Relaxed crystal structures

Ba3Ge4Se (I4/mcm), relaxed in r2SCAN+rVV10:
{"group": "I4/mcm", "cell": {"a": 8.79, "c": 12.758}, "sites": [["Ba", "4a", 0, 0, 0.25], ["Ba", "8h", 0.6782, 0.1782, 0], ["Ge", "16l", 0.1058, 0.6058, 0.1835], ["Se", "4c", 0, 0, 0]]}

Ba3Ge4Se (Pnma), relaxed in r2SCAN+rVV10:
{"group": "Pnma", "cell": {"a": 12.452, "b": 9.216, "c": 8.805}, "sites": [["Ba", "4c", 0.0086, 0.25, 0.3492], ["Ba", "8d", 0.2979, -0.0034, 0.4882], ["Ge", "4c", 0.0038, 0.25, 0.9365], ["Ge", "4c", 0.132, 0.25, 0.7068], ["Ge", "8d", 0.9527, 0.1126, 0.7013], ["Se", "4c", 0.2593, 0.25, 0.2399]]}

BaSr2Ge4Se (I4/mcm), relaxed in r2SCAN+rVV10:
{"group": "I4/mcm", "cell": {"a": 8.491, "c": 12.568}, "sites": [["Ba", "4a", 0, 0, 0.25], ["Sr", "8h", 0.6778, 0.1778, 0], ["Ge", "16l", 0.1085, 0.6085, 0.1815], ["Se", "4c", 0, 0, 0]]}

NaSrGeSe (P-42m), relaxed in r2SCAN+rVV10:
{"group": "P-42m", "cell": {"a": 6.172, "c": 11.861}, "sites": [["Na", "4n", 0.1992, 0.1992, 0.1358], ["Sr", "4n", 0.2597, 0.2597, 0.634], ["Ge", "4n", 0.3526, 0.3526, 0.9224], ["Se", "4n", 0.2406, 0.2406, 0.3724]]}

Ba3Ge2Si2Se (I4cm), relaxed in r2SCAN:
{"group": "I4cm", "cell": {"a": 8.815, "c": 12.8}, "sites": [["Ba", "4a", 0, 0, 0.25], ["Ba", "8c", 0.6782, 0.1782, -0.0029], ["Ge", "8c", 0.1056, 0.6056, 0.1853], ["Si", "8c", 0.0984, 0.4016, 0.3155], ["Se", "4a", 0, 0, -0.0002]]}

Ba2SrGe2Si2Se (Ima2), relaxed in r2SCAN+rVV10:
{"group": "Ima2", "cell": {"a": 12.413, "b": 8.684, "c": 8.682}, "sites": [["Sr", "4a", 0, 0, 0.012], ["Ba", "4b", 0.25, 0.6799, 0.1874], ["Ba", "4b", 0.25, 0.3229, 0.8303], ["Ge", "8c", 0.0664, 0.3905, 0.1157], ["Si", "8c", 0.0654, 0.5997, 0.9067], ["Se", "4b", 0.25, 0.001, 0.0078]]}

Ra3Ge2Si2Se (I4cm), relaxed in r2SCAN+rVV10:
{"group": "I4cm", "cell": {"a": 8.985, "c": 13.073}, "sites": [["Ra", "4a", 0, 0, 0.25], ["Ra", "8c", 0.6783, 0.1783, -0.0025], ["Ge", "8c", 0.1034, 0.6034, 0.186], ["Si", "8c", 0.0965, 0.4035, 0.3138], ["Se", "4a", 0, 0, 0]]}

Ba3Ge4Se (P63mc), relaxed in r2SCAN:
{"group": "P6_3mc", "cell": {"a": 8.933, "c": 7.633}, "sites": [["Ba", "6c", 0.1696, 0.8304, 0.25], ["Ge", "6c", 0.4281, 0.5719, 0.6234], ["Ge", "2b", "1/3", "2/3", 0.8972], ["Se", "2a", 0, 0, -0.0038]]}

RaSr2Ge2Si2Se (I4cm), relaxed in r2SCAN+rVV10:
{"group": "I4cm", "cell": {"a": 8.529, "c": 12.725}, "sites": [["Ra", "4a", 0, 0, 0.25], ["Sr", "8c", 0.6782, 0.1782, -0.0037], ["Ge", "8c", 0.1077, 0.6077, 0.1835], ["Si", "8c", 0.1009, 0.3991, 0.3168], ["Se", "4a", 0, 0, 0]]}

KBa2Ge3SbSe (C2/m), relaxed in r2SCAN+rVV10:
{"group": "I2/m", "cell": {"a": 8.91, "b": 12.624, "c": 9.063, "beta": 90.54}, "sites": [["K", "4h", 0.5, 0.2571, 0], ["Ba", "4g", 0, 0.1859, 0], ["Ba", "4i", 0.328, 0, 0.3119], ["Sb", "4i", 0.3044, 0, 0.9178], ["Ge", "4i", 0.0721, 0, 0.7114], ["Ge", "8j", 0.3053, 0.1054, 0.6636], ["Se", "4e", 0.25, 0.25, 0.25]]}

KBa2Ge3SbSe (Fmm2), relaxed in r2SCAN+rVV10:
{"group": "Fmm2", "cell": {"a": 12.771, "b": 12.643, "c": 12.585}, "sites": [["K", "8b", 0.25, 0.25, 0.25], ["Ba", "8c", 0, 0.1847, -0.0064], ["Ba", "4a", 0, 0, 0.3158], ["Ba", "4a", 0, 0, 0.6768], ["Sb", "8d", 0.1936, 0, 0.1162], ["Ge", "8d", 0.183, 0, 0.8942], ["Ge", "16e", 0.3212, 0.1056, 0.9873], ["Se", "8c", 0, 0.2479, 0.2447]]}

Ra3Ge2Si2Se (Ima2), relaxed in r2SCAN+rVV10:
{"group": "Ima2", "cell": {"a": 13.07, "b": 8.988, "c": 8.984}, "sites": [["Ra", "4a", 0, 0, 0.002], ["Ra", "4b", 0.25, 0.6796, 0.1776], ["Ra", "4b", 0.25, 0.3231, 0.821], ["Ge", "8c", 0.0646, 0.3953, 0.1018], ["Si", "8c", 0.0633, 0.5953, 0.902], ["Se", "4b", 0.25, 0.0012, -0.0017]]}

Ra3Ge2Si2Se (Pnma), relaxed in r2SCAN+rVV10:
{"group": "Pnma", "cell": {"a": 12.743, "b": 9.373, "c": 9.03}, "sites": [["Ra", "4c", 0.0085, 0.25, 0.3502], ["Ra", "8d", 0.2976, -0.0035, 0.4895], ["Ge", "4c", 0.0022, 0.25, 0.9319], ["Ge", "4c", 0.1268, 0.25, 0.7075], ["Si", "8d", 0.9547, 0.1221, 0.705], ["Se", "4c", 0.2593, 0.25, 0.2407]]}
